Relaxed structures: Fm-3m NaCl(100) on R-3m Ba3V2O8(01-12)

6 cells of NaCl(100) on 2 of Ba3V2O8(01-12), with [011] along [01-1-1]; the film is strained by −0.2% and −2.3% in the plane and +0.7% along its normal. The learned potential PET-MAD placed the film on the substrate, for up to three pairs of terminations. DFT then relaxed up to 6 Å on each side of the interface, with the rest of the substrate held and the rest of the film rigid, and the same atoms of each slab alone.

The interface (24 Ba, 42 Cl, 42 Na, 64 O and 16 V atoms), relaxed in r2SCAN+rVV10:
188
Lattice="0 7.8337 0 -11.5015 0 0 0 0 50.4" pbc="T T F"
O -5.763 6.183 6.693
O -0.013 6.183 6.693
Ba -8.633 5.485 7.262
Ba -2.883 5.485 7.262
O -5.784 1.034 7.502
O -0.033 1.034 7.502
V -5.761 7.279 7.985
V -0.01 7.279 7.985
O -10.039 3.849 8.794
O -4.289 3.849 8.794
O -7.213 3.852 8.798
O -1.462 3.852 8.798
O -10.054 7.022 8.931
O -4.303 7.022 8.931
Ba -8.619 1.533 9.024
Ba -2.868 1.533 9.024
O -7.199 7.007 8.953
O -1.448 7.007 8.953
V -5.751 3.64 9.67
V 0 3.64 9.67
O -5.75 2.114 10.429
O 0.001 2.114 10.429
Ba -8.625 5.387 10.779
Ba -2.874 5.387 10.779
O -5.751 4.824 10.918
O 0 4.824 10.918
O -8.628 0.279 11.35
O -2.877 0.279 11.35
Ba -5.75 7.557 11.507
Ba 0.001 7.557 11.507
O -8.625 3.012 11.847
O -2.874 3.012 11.847
V -8.626 1.482 12.572
V -2.875 1.482 12.572
O -10.025 5.928 13.266
O -7.227 5.928 13.266
O -4.274 5.928 13.266
O -1.476 5.928 13.266
Ba -5.751 3.612 13.409
Ba 0 3.612 13.409
O -10.025 1.297 13.551
O -7.227 1.297 13.551
O -4.274 1.297 13.551
O -1.476 1.297 13.551
V -8.626 5.742 14.245
V -2.875 5.742 14.245
O -8.626 4.199 14.967
O -2.875 4.199 14.967
Ba -5.751 7.494 15.258
Ba 0 7.494 15.258
O -8.626 6.955 15.461
O -2.875 6.955 15.461
O -5.751 2.38 15.867
O 0 2.38 15.867
Ba -8.626 1.841 16.07
Ba -2.875 1.841 16.07
O -5.751 5.136 16.361
O 0 5.136 16.361
V -5.751 3.593 17.083
V 0 3.593 17.083
O -10.102 0.205 17.777
O -7.15 0.205 17.777
O -4.352 0.205 17.777
O -1.399 0.205 17.777
Ba -8.626 5.723 17.92
Ba -2.875 5.723 17.92
O -10.102 3.407 18.062
O -7.15 3.407 18.062
O -4.352 3.407 18.062
O -1.399 3.407 18.062
V -5.751 0.019 18.756
V 0 0.019 18.756
O -11.5 6.309 19.442
O -5.751 6.325 19.491
Ba -8.648 1.77 19.823
Ba -2.854 1.773 19.819
O -5.754 1.24 19.975
O 0.001 1.207 19.988
O -8.562 4.51 20.393
O -2.935 4.51 20.39
Ba -11.498 3.986 20.53
Ba -5.751 3.935 20.572
O -8.452 7.237 20.938
O -3.043 7.237 20.921
V -8.581 5.69 21.646
V -2.917 5.694 21.637
O -10.013 2.375 22.213
O -1.481 2.376 22.217
Ba -5.754 7.732 22.235
Ba -11.499 0.031 22.427
O -10.081 5.55 22.449
O -1.419 5.555 22.444
O -7.217 2.148 22.648
O -4.282 2.154 22.599
O -7.161 5.418 22.579
O -4.338 5.426 22.571
V -8.794 2.061 23.399
V -2.72 2.061 23.379
O -9.195 0.534 24.011
O -2.341 0.533 23.997
Ba -0.009 3.997 24.04
Ba -5.726 3.863 24.164
O -8.952 3.264 24.576
O -2.598 3.268 24.558
Na -9.479 7.735 26.201
Na -2.09 7.739 26.192
Cl -0.035 1.85 26.604
Cl -0.038 5.746 26.603
Cl -7.574 5.609 26.712
Cl -4.01 5.605 26.696
Na -9.412 3.624 26.813
Na -2.156 3.629 26.8
Cl -4.053 1.725 26.943
Cl -7.539 1.712 26.98
Na -5.791 7.567 27.076
Na -5.803 3.685 27.413
Na -0.042 1.72 29.504
Na -0.043 5.691 29.533
Cl -9.629 3.708 29.608
Cl -1.958 3.706 29.6
Cl -9.637 7.617 29.613
Cl -1.953 7.619 29.6
Na -7.74 1.703 29.725
Na -3.848 1.706 29.712
Na -7.763 5.69 29.672
Na -3.823 5.687 29.674
Cl -5.79 7.579 29.759
Cl -5.791 3.724 29.901
Cl -7.71 1.742 32.489
Cl -3.876 1.742 32.489
Cl -0.042 1.742 32.489
Na -9.627 3.7 32.489
Na -5.793 3.7 32.489
Na -1.959 3.7 32.489
Cl -7.71 5.659 32.489
Cl -3.876 5.659 32.489
Cl -0.042 5.659 32.489
Na -9.627 7.617 32.489
Na -5.793 7.617 32.489
Na -1.959 7.617 32.489
Na -7.71 1.742 35.285
Na -3.876 1.742 35.285
Na -0.042 1.742 35.285
Cl -9.627 3.7 35.285
Cl -5.793 3.7 35.285
Cl -1.959 3.7 35.285
Na -7.71 5.659 35.285
Na -3.876 5.659 35.285
Na -0.042 5.659 35.285
Cl -9.627 7.617 35.285
Cl -5.793 7.617 35.285
Cl -1.959 7.617 35.285
Cl -7.71 1.742 38.081
Cl -3.876 1.742 38.081
Cl -0.042 1.742 38.081
Na -9.627 3.7 38.081
Na -5.793 3.7 38.081
Na -1.959 3.7 38.081
Cl -7.71 5.659 38.081
Cl -3.876 5.659 38.081
Cl -0.042 5.659 38.081
Na -9.627 7.617 38.081
Na -5.793 7.617 38.081
Na -1.959 7.617 38.081
Na -7.699 1.746 40.893
Na -3.865 1.746 40.893
Na -0.032 1.746 40.893
Cl -9.623 3.7 40.862
Cl -5.789 3.7 40.862
Cl -1.955 3.7 40.862
Na -7.699 5.663 40.893
Na -3.865 5.663 40.893
Na -0.032 5.663 40.893
Cl -9.623 7.617 40.862
Cl -5.789 7.617 40.862
Cl -1.955 7.617 40.862
Na -9.623 3.699 43.614
Na -5.789 3.699 43.614
Na -1.956 3.699 43.614
Na -9.623 7.616 43.614
Na -5.789 7.616 43.614
Na -1.956 7.616 43.614
Cl -7.707 1.739 43.725
Cl -3.873 1.739 43.725
Cl -0.039 1.739 43.725
Cl -7.707 5.656 43.725
Cl -3.873 5.656 43.725
Cl -0.039 5.656 43.725

The strained slab of Fm-3m NaCl(100) alone (42 Cl and 42 Na atoms), relaxed in r2SCAN+rVV10:
84
Lattice="0 7.8337 0 -11.5015 0 0 0 0 30.24" pbc="T T F"
Cl -7.707 1.741 6.684
Cl -3.872 1.742 6.683
Cl -0.04 1.739 6.683
Cl -7.707 5.657 6.684
Cl -3.874 5.658 6.687
Cl -0.04 5.657 6.685
Na -9.627 3.698 6.796
Na -5.791 3.699 6.796
Na -1.954 3.699 6.799
Na -9.623 7.616 6.796
Na -5.791 7.618 6.798
Na -1.956 7.615 6.796
Na -7.709 1.742 9.505
Na -3.875 1.74 9.502
Na -0.043 1.74 9.501
Cl -9.627 3.699 9.538
Cl -5.793 3.699 9.542
Cl -1.958 3.699 9.543
Na -7.711 5.657 9.503
Na -3.876 5.658 9.504
Na -0.039 5.66 9.505
Cl -9.625 7.617 9.54
Cl -5.791 7.617 9.54
Cl -1.958 7.616 9.54
Cl -7.713 1.743 12.321
Cl -3.88 1.743 12.321
Cl -0.046 1.743 12.321
Na -9.63 3.701 12.321
Na -5.796 3.701 12.321
Na -1.962 3.701 12.321
Cl -7.713 5.66 12.321
Cl -3.88 5.66 12.321
Cl -0.046 5.66 12.321
Na -9.63 7.618 12.321
Na -5.796 7.618 12.321
Na -1.962 7.618 12.321
Na -7.713 1.743 15.117
Na -3.88 1.743 15.117
Na -0.046 1.743 15.117
Cl -9.63 3.701 15.117
Cl -5.796 3.701 15.117
Cl -1.962 3.701 15.117
Na -7.713 5.66 15.117
Na -3.88 5.66 15.117
Na -0.046 5.66 15.117
Cl -9.63 7.618 15.117
Cl -5.796 7.618 15.117
Cl -1.962 7.618 15.117
Cl -7.713 1.743 17.913
Cl -3.88 1.743 17.913
Cl -0.046 1.743 17.913
Na -9.63 3.701 17.913
Na -5.796 3.701 17.913
Na -1.962 3.701 17.913
Cl -7.713 5.66 17.913
Cl -3.88 5.66 17.913
Cl -0.046 5.66 17.913
Na -9.63 7.618 17.913
Na -5.796 7.618 17.913
Na -1.962 7.618 17.913
Na -7.703 1.747 20.726
Na -3.869 1.747 20.726
Na -0.035 1.747 20.726
Cl -9.626 3.701 20.695
Cl -5.792 3.701 20.695
Cl -1.958 3.701 20.695
Na -7.703 5.664 20.726
Na -3.869 5.664 20.726
Na -0.035 5.664 20.726
Cl -9.626 7.618 20.695
Cl -5.792 7.618 20.695
Cl -1.958 7.618 20.695
Na -9.627 3.7 23.447
Na -5.793 3.7 23.447
Na -1.959 3.7 23.447
Na -9.627 7.617 23.447
Na -5.793 7.617 23.447
Na -1.959 7.617 23.447
Cl -7.71 1.741 23.558
Cl -3.876 1.741 23.558
Cl -0.042 1.741 23.558
Cl -7.71 5.657 23.558
Cl -3.876 5.657 23.558
Cl -0.042 5.657 23.558
